Relaxed structures from a DFT study of the hcp Ru(0001) / C49 ZrSi2(001) junction

They can include metastable forms and reference structures, such as a clean host or a free molecule. Learned potentials proposed many of the starting structures, and made any amorphous part.

The stack (85 Ru, 58 Si and 29 Zr atoms), relaxed in r2SCAN under constraints:
172
Lattice="7.2651 0 0 -0.2555 14.9568 0 0 0 36" pbc="T T F"
Ru 3.129 0.586 6.5
Ru 0.55 1.466 6.5
Ru 5.235 2.345 6.5
Ru 2.656 3.225 6.5
Ru 0.077 4.105 6.5
Ru 4.763 4.985 6.5
Ru 2.184 5.865 6.5
Ru 6.87 6.745 6.5
Ru 4.291 7.624 6.5
Ru 1.711 8.504 6.5
Ru 6.397 9.384 6.5
Ru 3.818 10.264 6.5
Ru 1.239 11.144 6.5
Ru 5.925 12.023 6.5
Ru 3.346 12.903 6.5
Ru 0.766 13.783 6.5
Ru 5.452 14.663 6.5
Ru 7.26 0.001 8.626
Ru 4.681 0.881 8.626
Ru 2.102 1.76 8.626
Ru 6.788 2.64 8.626
Ru 4.209 3.52 8.626
Ru 1.63 4.4 8.626
Ru 6.315 5.28 8.626
Ru 3.736 6.159 8.626
Ru 1.157 7.039 8.626
Ru 5.843 7.919 8.626
Ru 3.264 8.799 8.626
Ru 0.685 9.679 8.626
Ru 5.371 10.558 8.626
Ru 2.791 11.438 8.626
Ru 0.212 12.318 8.626
Ru 4.898 13.198 8.626
Ru 2.319 14.078 8.626
Ru 2.658 3.212 10.749
Ru 0.074 4.093 10.743
Ru 4.764 4.974 10.74
Ru 2.185 5.865 10.732
Ru 6.869 6.747 10.737
Ru 4.297 7.623 10.741
Ru 1.717 8.518 10.742
Ru 6.403 9.39 10.741
Ru 3.832 10.268 10.736
Ru 1.233 11.152 10.747
Ru 5.454 14.668 10.747
Ru 3.129 0.587 10.764
Ru 0.548 1.465 10.76
Ru 5.232 2.334 10.755
Ru 5.927 12.018 10.757
Ru 3.346 12.906 10.755
Ru 0.767 13.786 10.756
Ru 1.622 4.388 12.821
Ru 6.317 5.26 12.84
Ru 3.752 6.142 12.847
Ru 1.162 7.052 12.833
Ru 3.292 8.805 12.849
Ru -0.001 0.003 12.869
Ru 4.677 0.869 12.908
Ru 2.105 1.75 12.917
Ru 6.773 2.627 12.884
Ru 4.216 3.488 12.886
Ru 5.861 7.948 12.862
Ru 0.677 9.71 12.872
Ru 5.379 10.549 12.909
Ru 2.782 11.41 12.854
Ru 0.216 12.339 12.875
Ru 4.933 13.203 12.856
Ru 2.294 14.095 12.882
Ru 2.653 3.238 14.949
Ru 2.171 5.851 14.898
Ru 6.871 6.731 14.899
Ru 1.747 8.571 14.928
Ru 3.329 12.886 14.885
Ru 0.561 1.439 15.01
Ru 0.096 4.068 14.991
Ru 4.773 4.915 14.992
Ru 4.326 7.587 15.002
Ru 3.792 10.262 14.999
Ru 1.256 11.197 15.021
Ru 5.934 11.995 15.048
Ru 5.479 14.703 14.987
Ru 3.126 0.644 15.111
Ru 5.213 2.297 15.052
Ru 6.459 9.392 15.084
Ru 0.739 13.831 15.09
Si 4.702 13.219 16.737
Si 6.254 5.253 16.812
Si 3.7 5.983 16.796
Si 1.602 4.55 16.932
Si 5.809 7.918 16.915
Si 3.369 8.618 16.874
Si 2.157 12.949 16.875
Si 1.624 0.494 17.111
Zr 1.102 7.214 17.072
Si 7.041 12.526 17.128
Si 5.166 0.583 17.267
Zr 6.961 2.621 17.479
Zr 3.461 2.668 17.49
Zr 1.397 10.249 17.543
Zr 5.08 10.499 17.527
Si 1.539 3.602 19.214
Si 5.162 3.793 19.168
Si 3.412 0.578 19.287
Si 7.01 0.572 19.27
Si 3.194 11.229 19.266
Si 6.866 11.162 19.314
Zr 1.326 13.415 19.333
Zr 3.248 5.91 19.395
Zr 6.909 5.928 19.375
Si 5.031 8.15 19.355
Zr 5.022 13.374 19.37
Si 1.41 8.155 19.508
Si 1.562 0.619 21.12
Si 5.192 0.609 21.107
Zr 3.35 2.771 21.122
Zr 6.971 2.772 21.1
Si 1.466 5.05 21.148
Si 5.11 5.066 21.135
Si 3.236 8.106 21.143
Si 6.846 8.112 21.151
Zr 1.402 10.297 21.189
Zr 5.027 10.284 21.163
Si 3.168 12.599 21.159
Si 6.821 12.598 21.187
Si 3.384 0.631 22.991
Si 7.019 0.629 22.989
Si 1.513 3.561 22.995
Si 5.153 3.589 22.997
Zr 3.289 5.925 22.986
Zr 6.916 5.926 22.995
Si 1.436 8.098 23.034
Si 5.072 8.101 23.025
Si 3.209 11.085 23.017
Si 6.833 11.069 23.017
Zr 1.349 13.421 22.998
Zr 4.979 13.418 22.989
Si 1.558 0.609 24.849
Si 5.191 0.609 24.849
Zr 3.343 2.761 24.849
Zr 6.975 2.761 24.849
Si 1.48 5.113 24.849
Si 5.113 5.113 24.849
Si 3.247 8.088 24.849
Si 6.879 8.088 24.849
Zr 1.399 10.24 24.849
Zr 5.031 10.24 24.849
Si 3.169 12.591 24.849
Si 6.801 12.591 24.849
Si 3.383 0.614 26.688
Si 7.015 0.614 26.688
Si 1.516 3.588 26.688
Si 5.149 3.588 26.688
Zr 3.287 5.94 26.688
Zr 6.919 5.94 26.688
Si 1.439 8.092 26.688
Si 5.071 8.092 26.688
Si 3.205 11.067 26.688
Si 6.837 11.067 26.688
Zr 1.343 13.418 26.688
Zr 4.975 13.418 26.688
Si 1.558 0.609 28.527
Si 5.191 0.609 28.527
Zr 3.343 2.761 28.527
Zr 6.975 2.761 28.527
Si 1.48 5.113 28.527
Si 5.113 5.113 28.527
Si 3.247 8.088 28.527
Si 6.879 8.088 28.527
Zr 1.399 10.24 28.527
Zr 5.031 10.24 28.527
Si 3.169 12.591 28.527
Si 6.801 12.591 28.527

One of the parted halves (85 Ru atoms), relaxed in r2SCAN with the first 34 atoms held:
85
Lattice="7.2651 0 0 -0.2555 14.9568 0 0 0 36" pbc="T T F"
Ru 3.129 0.586 6.5
Ru 0.55 1.466 6.5
Ru 5.235 2.345 6.5
Ru 2.656 3.225 6.5
Ru 0.077 4.105 6.5
Ru 4.763 4.985 6.5
Ru 2.184 5.865 6.5
Ru 6.87 6.745 6.5
Ru 4.291 7.624 6.5
Ru 1.711 8.504 6.5
Ru 6.397 9.384 6.5
Ru 3.818 10.264 6.5
Ru 1.239 11.144 6.5
Ru 5.925 12.023 6.5
Ru 3.346 12.903 6.5
Ru 0.766 13.783 6.5
Ru 5.452 14.663 6.5
Ru 7.26 0.001 8.626
Ru 4.681 0.881 8.626
Ru 2.102 1.76 8.626
Ru 6.788 2.64 8.626
Ru 4.209 3.52 8.626
Ru 1.63 4.4 8.626
Ru 6.315 5.28 8.626
Ru 3.736 6.159 8.626
Ru 1.157 7.039 8.626
Ru 5.843 7.919 8.626
Ru 3.264 8.799 8.626
Ru 0.685 9.679 8.626
Ru 5.371 10.558 8.626
Ru 2.791 11.438 8.626
Ru 0.212 12.318 8.626
Ru 4.898 13.198 8.626
Ru 2.319 14.078 8.626
Ru 3.132 0.587 10.751
Ru 0.553 1.467 10.751
Ru 5.239 2.347 10.751
Ru 2.659 3.227 10.751
Ru 0.08 4.106 10.751
Ru 4.766 4.986 10.751
Ru 2.187 5.866 10.751
Ru 6.873 6.746 10.751
Ru 4.294 7.625 10.751
Ru 1.714 8.505 10.751
Ru 6.4 9.385 10.751
Ru 3.821 10.265 10.751
Ru 1.242 11.145 10.751
Ru 5.928 12.025 10.751
Ru 3.349 12.904 10.751
Ru 0.769 13.784 10.751
Ru 5.455 14.664 10.751
Ru 7.263 0.001 12.893
Ru 4.683 0.881 12.893
Ru 2.104 1.76 12.893
Ru 6.79 2.64 12.893
Ru 4.211 3.52 12.893
Ru 1.632 4.4 12.893
Ru 6.317 5.28 12.893
Ru 3.739 6.159 12.893
Ru 1.159 7.039 12.893
Ru 5.846 7.919 12.893
Ru 3.266 8.798 12.893
Ru 0.687 9.679 12.893
Ru 5.372 10.558 12.893
Ru 2.794 11.438 12.894
Ru 0.214 12.318 12.893
Ru 4.901 13.198 12.893
Ru 2.321 14.078 12.893
Ru 3.137 0.587 14.936
Ru 0.558 1.467 14.936
Ru 5.243 2.346 14.936
Ru 2.666 3.226 14.936
Ru 0.087 4.105 14.936
Ru 4.772 4.986 14.936
Ru 2.193 5.865 14.936
Ru 6.878 6.746 14.936
Ru 4.3 7.625 14.935
Ru 1.719 8.505 14.936
Ru 6.407 9.385 14.936
Ru 3.827 10.264 14.936
Ru 1.249 11.145 14.936
Ru 5.932 12.025 14.936
Ru 3.355 12.904 14.935
Ru 0.775 13.783 14.936
Ru 5.463 14.663 14.936

One of the parted halves (56 Si and 28 Zr atoms), relaxed in r2SCAN with the first 36 atoms held:
84
Lattice="7.2651 0 0 -0.2555 14.9568 0 0 0 36" pbc="T T F"
Si 2.912 1.286 24.543
Si 6.545 1.286 24.543
Si 1.046 4.261 24.543
Si 4.678 4.261 24.543
Zr 2.816 6.613 24.543
Zr 6.449 6.613 24.543
Si 0.968 8.765 24.543
Si 4.601 8.765 24.543
Si 2.734 11.739 24.543
Si 6.367 11.739 24.543
Zr 0.872 14.091 24.543
Zr 4.505 14.091 24.543
Si 1.088 1.282 26.382
Si 4.72 1.282 26.382
Zr 2.872 3.434 26.382
Zr 6.505 3.434 26.382
Si 1.01 5.785 26.382
Si 4.643 5.785 26.382
Si 2.776 8.76 26.382
Si 6.409 8.76 26.382
Zr 0.928 10.912 26.382
Zr 4.561 10.912 26.382
Si 2.699 13.264 26.382
Si 6.331 13.264 26.382
Si 2.912 1.286 28.221
Si 6.545 1.286 28.221
Si 1.046 4.261 28.221
Si 4.678 4.261 28.221
Zr 2.816 6.613 28.221
Zr 6.449 6.613 28.221
Si 0.968 8.765 28.221
Si 4.601 8.765 28.221
Si 2.734 11.739 28.221
Si 6.367 11.739 28.221
Zr 0.872 14.091 28.221
Zr 4.505 14.091 28.221
Si 1.023 4.506 17.04
Si 4.655 4.506 17.04
Si 2.711 11.984 17.04
Si 6.344 11.984 17.04
Zr 2.818 6.586 17.245
Zr 6.45 6.586 17.245
Zr 0.874 14.065 17.245
Zr 4.506 14.065 17.245
Si 2.921 1.226 17.285
Si 6.553 1.226 17.284
Si 0.977 8.705 17.285
Si 4.609 8.705 17.284
Zr 2.868 3.48 18.938
Zr 6.5 3.48 18.938
Zr 0.923 10.958 18.939
Zr 4.556 10.958 18.939
Si 1.093 1.282 18.952
Si 4.726 1.281 18.952
Si 1.011 5.784 19.014
Si 4.644 5.784 19.014
Si 2.782 8.76 18.952
Si 6.415 8.76 18.952
Si 2.7 13.263 19.014
Si 6.332 13.263 19.014
Si 1.042 4.259 20.826
Si 4.675 4.259 20.826
Si 2.731 11.737 20.826
Si 6.363 11.737 20.826
Si 2.915 1.296 20.851
Si 6.547 1.296 20.851
Zr 2.818 6.603 20.864
Zr 6.451 6.603 20.865
Si 0.971 8.774 20.851
Si 4.603 8.774 20.851
Zr 0.874 14.082 20.865
Zr 4.507 14.082 20.865
Si 1.088 1.282 22.689
Si 4.721 1.282 22.689
Zr 2.871 3.445 22.68
Zr 6.503 3.445 22.68
Si 1.011 5.77 22.696
Si 4.643 5.77 22.696
Si 2.777 8.761 22.689
Si 6.409 8.761 22.689
Zr 0.927 10.923 22.68
Zr 4.559 10.923 22.68
Si 2.699 13.248 22.696
Si 6.332 13.248 22.696
